Relaxed surfaces of Fe3Pd13 (P4/mmm)

Miller indices refer to the conventional cell with roughly a = 3.9 Å, c = 15.5 Å. A slab's termination, or an adsorbate's site, needn't be the most stable one. Unless it was free, the lattice is the bulk crystal's, which may come from another functional.

A (114) slab (15 Fe and 65 Pd atoms, net moment 73.7 μB), relaxed in r2SCAN:
80
Lattice="5.4855 0 0 0 18.9475 0 0 0 23.3212" pbc="T T F"
Pd 0 7.806 7.133
Pd 1.39 0.763 7.203
Pd 4.096 0.763 7.203
Pd 2.743 3.097 7.199
Pd 1.352 5.479 7.187
Pd 4.134 5.479 7.187
Pd 1.386 10.161 7.158
Pd 4.1 10.161 7.158
Pd 0 12.599 7.201
Pd 2.743 12.596 7.204
Pd 1.374 15.034 7.201
Pd 4.112 15.034 7.201
Pd 0 17.334 7.208
Fe 2.743 7.888 7.332
Fe 0 3.115 7.364
Fe 2.743 17.324 7.361
Fe 2.743 1.536 9.348
Fe 0 6.282 9.337
Pd 0 1.525 9.444
Pd 1.379 3.89 9.434
Pd 4.106 3.89 9.434
Pd 2.743 6.234 9.404
Pd 1.362 8.577 9.384
Pd 4.124 8.577 9.384
Pd 0 11.015 9.443
Pd 2.743 11.014 9.433
Fe 0 15.726 9.36
Pd 2.743 15.758 9.436
Pd 1.366 18.126 9.443
Pd 4.119 18.126 9.443
Pd 1.37 13.441 9.478
Pd 4.116 13.441 9.478
Pd 0 4.644 11.641
Pd 1.369 6.98 11.604
Pd 4.117 6.98 11.604
Fe 2.743 14.142 11.635
Pd 1.373 2.302 11.662
Pd 4.113 2.302 11.662
Fe 2.743 4.696 11.686
Pd 0 9.419 11.661
Pd 2.743 9.419 11.661
Pd 1.369 11.857 11.717
Pd 4.117 11.857 11.717
Pd 0 14.193 11.681
Pd 1.373 16.535 11.659
Pd 4.113 16.535 11.659
Fe 0 18.892 11.661
Pd 2.743 18.892 11.661
Pd 1.37 5.397 13.843
Pd 4.116 5.397 13.843
Pd 1.366 0.712 13.878
Pd 4.119 0.712 13.878
Pd 2.743 3.079 13.885
Pd 0 7.822 13.878
Pd 2.743 7.824 13.888
Pd 1.362 10.261 13.938
Pd 4.124 10.261 13.938
Pd 2.743 12.603 13.917
Pd 1.379 14.947 13.887
Pd 4.106 14.947 13.887
Pd 0 17.313 13.877
Fe 0 3.111 13.961
Fe 0 12.556 13.984
Fe 2.743 17.302 13.974
Fe 2.743 1.514 15.96
Fe 2.743 10.949 15.989
Fe 0 15.722 15.957
Pd 0 1.504 16.113
Pd 1.374 3.804 16.12
Pd 4.112 3.804 16.12
Pd 0 6.239 16.121
Pd 2.743 6.242 16.117
Pd 1.352 13.358 16.134
Pd 4.134 13.358 16.134
Pd 2.743 15.741 16.123
Pd 1.39 18.075 16.118
Pd 4.096 18.075 16.118
Pd 1.386 8.677 16.163
Pd 4.1 8.677 16.163
Pd 0 11.032 16.188

A (001) slab (3 Fe and 13 Pd atoms, net moment 14.5 μB), relaxed in r2SCAN with the first 8 atoms held:
16
Lattice="3.8789 0 0 0 3.8789 0 0 0 27.7139" pbc="T T F"
Pd 1.939 0 10.936
Pd 0 1.939 10.936
Fe 0 0 12.85
Pd 1.939 1.939 12.85
Pd 1.939 0 14.764
Pd 0 1.939 14.764
Fe 0 0 16.723
Pd 1.939 1.939 16.672
Pd 1.939 0 7.155
Pd 0 1.939 7.155
Fe 0 0 8.943
Pd 1.939 1.939 9.021
Pd 1.939 0 18.556
Pd 0 1.939 18.556
Pd 1.939 1.939 20.528
Pd 0 0 20.555

A (113) slab (15 Fe and 65 Pd atoms, net moment 73.8 μB), relaxed in r2SCAN with the first 30 atoms held:
80
Lattice="5.4855 0 0 2.7428 17.5028 0 0 0 26.0944" pbc="T T F"
Pd 4.114 14.768 10.818
Pd 6.857 14.768 10.818
Pd 2.743 12.345 11.082
Pd 5.486 12.345 11.082
Pd 4.114 9.923 11.345
Pd 6.857 9.923 11.345
Pd 2.743 7.612 11.668
Fe 5.486 7.657 11.692
Pd 1.371 5.283 11.982
Pd 4.114 5.283 11.982
Fe 2.743 2.949 12.292
Pd 5.486 2.949 12.292
Pd 1.371 0.615 12.603
Pd 4.114 0.615 12.603
Fe 2.743 15.744 12.892
Pd 5.486 15.789 12.916
Pd 4.114 13.478 13.239
Pd 6.857 13.478 13.239
Pd 2.743 11.056 13.502
Pd 5.486 11.056 13.502
Pd 1.371 8.633 13.766
Pd 4.114 8.633 13.766
Pd 5.486 6.323 14.089
Fe 2.743 6.367 14.113
Pd 1.371 3.994 14.402
Pd 4.114 3.994 14.402
Pd 2.743 1.66 14.713
Fe 5.486 1.66 14.713
Pd 4.114 16.828 15.023
Pd 6.857 16.828 15.023
Pd 1.417 7.797 7.233
Pd 4.069 7.797 7.233
Pd 5.486 5.462 7.481
Fe 2.743 5.536 7.64
Pd 1.353 3.166 7.766
Pd 4.133 3.166 7.766
Pd 2.743 0.823 8.077
Fe 5.486 0.831 8.228
Pd 4.112 16.047 8.359
Pd 6.859 16.047 8.359
Pd 2.743 13.632 8.675
Pd 5.486 13.637 8.668
Pd 4.093 11.217 8.914
Pd 6.878 11.217 8.914
Fe 2.743 8.969 9.229
Pd 5.486 8.92 9.253
Pd 1.358 6.576 9.595
Pd 4.128 6.576 9.595
Fe 5.486 4.213 9.801
Pd 2.743 4.219 9.884
Pd 1.378 1.895 10.194
Pd 4.108 1.895 10.194
Fe 5.486 17.01 10.415
Pd 2.743 17.056 10.493
Pd 2.743 14.51 15.328
Fe 5.486 14.466 15.406
Pd 4.123 12.191 15.649
Pd 6.848 12.191 15.649
Pd 2.743 9.774 15.917
Pd 5.486 9.771 15.908
Pd 1.372 7.357 16.17
Pd 4.114 7.357 16.17
Pd 2.743 5.047 16.496
Fe 5.486 5.103 16.573
Pd 1.389 2.641 16.892
Pd 4.096 2.641 16.892
Fe 2.743 0.346 16.995
Pd 5.486 0.374 17.124
Pd 4.134 15.53 17.443
Pd 6.837 15.53 17.443
Fe 2.743 13.139 17.6
Pd 5.486 13.242 17.783
Pd 4.098 10.921 18.066
Pd 6.873 10.921 18.066
Pd 2.743 8.514 18.321
Pd 5.486 8.514 18.324
Pd 1.372 6.13 18.631
Pd 4.113 6.13 18.631
Fe 2.743 3.951 18.703
Pd 5.486 3.847 18.828
